Relaxed surfaces of Ca3N2 (Ia-3)

Miller indices refer to the conventional cell with roughly a = 11.4 Å. A slab's termination, or an adsorbate's site, needn't be the most stable one. Unless it was free, the lattice is the bulk crystal's, which may come from another functional.

A (332) slab (120 Ca and 80 N atoms), relaxed in r2SCAN with the first 76 atoms held:
200
Lattice="16.125 0 0 0 18.9082 0 0 0 28.2049" pbc="T T F"
Ca 10.257 0.753 11.922
N 1.699 5.022 12.119
N 3.714 1.854 12.153
Ca 12.445 6.417 12.298
N 0 1.719 12.44
N 8.062 1.719 12.44
Ca 0.351 16.028 12.372
Ca 15.774 6.318 12.508
Ca 3.68 15.929 12.581
N 12.411 1.584 12.726
N 14.426 17.324 12.761
Ca 5.868 2.685 12.958
Ca 10.25 12.186 13.243
Ca 1.837 12.737 13.239
N 2.016 17.595 13.239
N 10.078 17.595 13.239
Ca 13.994 12.234 13.328
N 5.73 17.054 13.334
Ca 1.9 2.937 13.402
Ca 14.282 3.033 13.385
Ca 8.119 8.802 13.352
N 15.808 13.887 13.368
Ca 7.768 18.401 13.428
Ca 11.799 9.248 13.57
Ca 4.088 18.854 13.634
Ca 3.975 8.649 13.676
N 4.031 13.751 13.655
N 12.094 13.751 13.655
Ca 12.389 18.254 13.74
Ca 9.906 5.562 13.925
Ca 6.163 5.658 13.908
Ca 0.295 9.102 13.882
N 8.38 13.616 13.942
N 2.333 10.449 13.976
Ca 10.194 15.269 13.982
Ca 16.069 18.701 13.958
N 6.047 9.908 14.072
N 14.109 9.908 14.072
Ca 6.226 14.766 14.071
Ca 13.937 15.317 14.067
Ca 2.195 5.909 14.353
N 9.761 10.178 14.55
N 11.777 7.011 14.584
Ca 4.383 11.574 14.729
Ca 8.414 2.276 14.803
N 0 6.876 14.871
N 8.062 6.876 14.871
Ca 7.711 11.475 14.938
Ca 11.742 2.178 15.012
N 6.364 3.573 15.192
N 4.348 6.741 15.157
Ca 13.93 7.842 15.389
N 2.016 3.843 15.67
N 10.078 3.843 15.67
Ca 2.188 17.343 15.674
Ca 9.899 17.894 15.67
N 7.745 0.135 15.799
N 13.792 3.303 15.765
Ca 9.962 8.094 15.833
Ca 6.219 8.19 15.816
Ca 0.056 13.959 15.783
Ca 5.931 17.391 15.759
Ca 15.83 4.65 15.859
Ca 3.736 14.405 16.001
N 4.031 0 16.086
N 12.094 0 16.086
Ca 12.15 5.102 16.065
Ca 12.037 13.806 16.107
Ca 4.326 4.503 16.171
Ca 14.225 10.815 16.339
Ca 8.357 14.258 16.313
Ca 2.131 1.517 16.413
Ca 8.006 4.949 16.389
Ca 1.843 10.718 16.356
N 10.395 15.606 16.407
N 0.317 18.773 16.373
Ca 0.214 5.619 7.719
Ca 3.728 5.511 7.832
Ca 1.835 2.287 8.303
Ca 14.062 1.899 8.363
Ca 7.84 7.682 8.435
Ca 10.199 1.964 8.454
N 14.523 6.908 8.468
N 2.049 7.046 8.513
Ca 7.973 17.503 8.531
N 15.879 3.452 8.592
N 5.663 6.675 8.602
N 10.082 7.2 8.611
Ca 12.382 7.803 8.771
Ca 4.022 8.39 8.794
Ca 11.911 17.829 8.819
N 3.893 3.448 8.866
Ca 3.981 17.379 8.874
Ca 0.244 17.701 8.914
N 12.114 3.16 8.964
Ca 10.236 4.945 9.027
Ca 6.297 4.331 9.069
Ca 0.038 8.311 9.089
Ca 6.183 14.141 9.109
Ca 10.056 14.295 9.103
N 2.293 0.067 9.172
N 14.118 18.531 9.249
N 8.462 3.282 9.256
Ca 13.876 4.859 9.309
N 6.035 18.428 9.407
N 9.732 18.747 9.548
Ca 2.127 14.458 9.582
Ca 4.365 1.309 9.835
N 8.065 15.456 9.821
N 11.696 15.725 9.889
Ca 8.371 10.913 10.023
Ca 7.671 1.213 10.14
N 0.149 15.582 10.062
Ca 11.848 10.891 10.238
N 4.358 15.292 10.159
N 6.471 12.28 10.465
Ca 14.015 16.421 10.479
N 10.099 12.497 10.701
Ca 9.924 7.638 10.833
N 7.733 8.801 10.842
Ca 0.094 3.625 10.939
Ca 2.193 7 10.888
Ca 5.944 7.041 10.895
N 2.013 12.565 10.92
Ca 15.768 13.187 10.854
Ca 6.202 16.735 10.976
Ca 9.914 16.761 10.972
Ca 3.736 4.106 11.134
N 12.106 8.726 11.133
N 13.719 11.933 11.052
N 4.022 8.634 11.159
Ca 12.001 3.465 11.31
Ca 4.322 13.066 11.332
Ca 12.199 13.791 11.271
Ca 2.118 10.181 11.444
Ca 1.816 0.392 11.495
Ca 14.223 0.542 11.464
Ca 8.383 4.003 11.473
N 0.352 8.519 11.49
Ca 8.075 13.607 11.533
N 6.062 4.744 11.642
N 10.427 5.332 11.579
Ca 14.314 9.61 11.603
Ca 5.851 10.151 11.578
N 14.097 4.738 11.713
Ca 14.343 1.019 16.507
Ca 5.842 1.623 16.488
N 14.108 14.981 16.55
N 6.064 14.966 16.574
Ca 10.215 11.115 16.836
N 3.723 12.124 17.13
N 1.748 15.236 17.082
Ca 0.366 7.392 17.201
N 7.948 11.913 17.219
Ca 12.467 16.791 17.155
Ca 15.832 16.66 17.425
Ca 3.682 7.253 17.492
N 12.477 11.845 17.476
N 0.005 12.033 17.463
Ca 5.912 12.84 17.679
N 14.417 8.772 17.77
N 2.006 9.049 17.957
Ca 8.075 0.297 18.147
N 15.71 5.324 18.084
N 5.781 8.527 18.146
N 10.085 8.979 18.057
Ca 10.317 3.693 18.163
Ca 1.76 4.226 18.224
Ca 1.885 13.22 18.235
Ca 14.199 13.325 18.233
Ca 14.009 3.583 18.347
Ca 11.805 0.762 18.353
N 4.227 5.141 18.448
N 12.056 5.373 18.413
Ca 7.849 9.772 18.387
Ca 3.963 0.159 18.47
Ca 12.287 9.722 18.531
Ca 4.044 10.062 18.49
N 2.43 1.99 18.671
N 8.335 5.112 18.747
N 14.111 1.214 18.818
Ca 0.038 10.011 18.786
Ca 6.188 16.009 18.813
Ca 9.943 16.039 18.832
Ca 0.364 0.69 18.938
Ca 13.961 6.617 18.865
Ca 10.141 6.692 18.947
Ca 6.241 6.292 19.011
N 6.048 1.457 19.06
N 9.657 1.631 19.258
N 11.652 17.52 19.343
Ca 2.209 16.473 19.424
Ca 4.29 3.066 19.52
N 8.066 17.321 19.587
N 0.039 17.37 19.56
Ca 7.815 2.997 19.719
N 4.459 17.17 19.654
Ca 13.985 18.118 20.085
Ca 9.928 18.606 20.534
Ca 6.147 18.464 20.558
